Relaxed crystal structures

TiTaSb (I4/mmm), relaxed in r2SCAN:
{"group": "I4/mmm", "cell": {"a": 4.048, "c": 14.309}, "sites": [["Ti", "4e", 0, 0, 0.1568], ["Ta", "4c", 0, 0.5, 0], ["Sb", "4e", 0, 0, 0.3526]]}
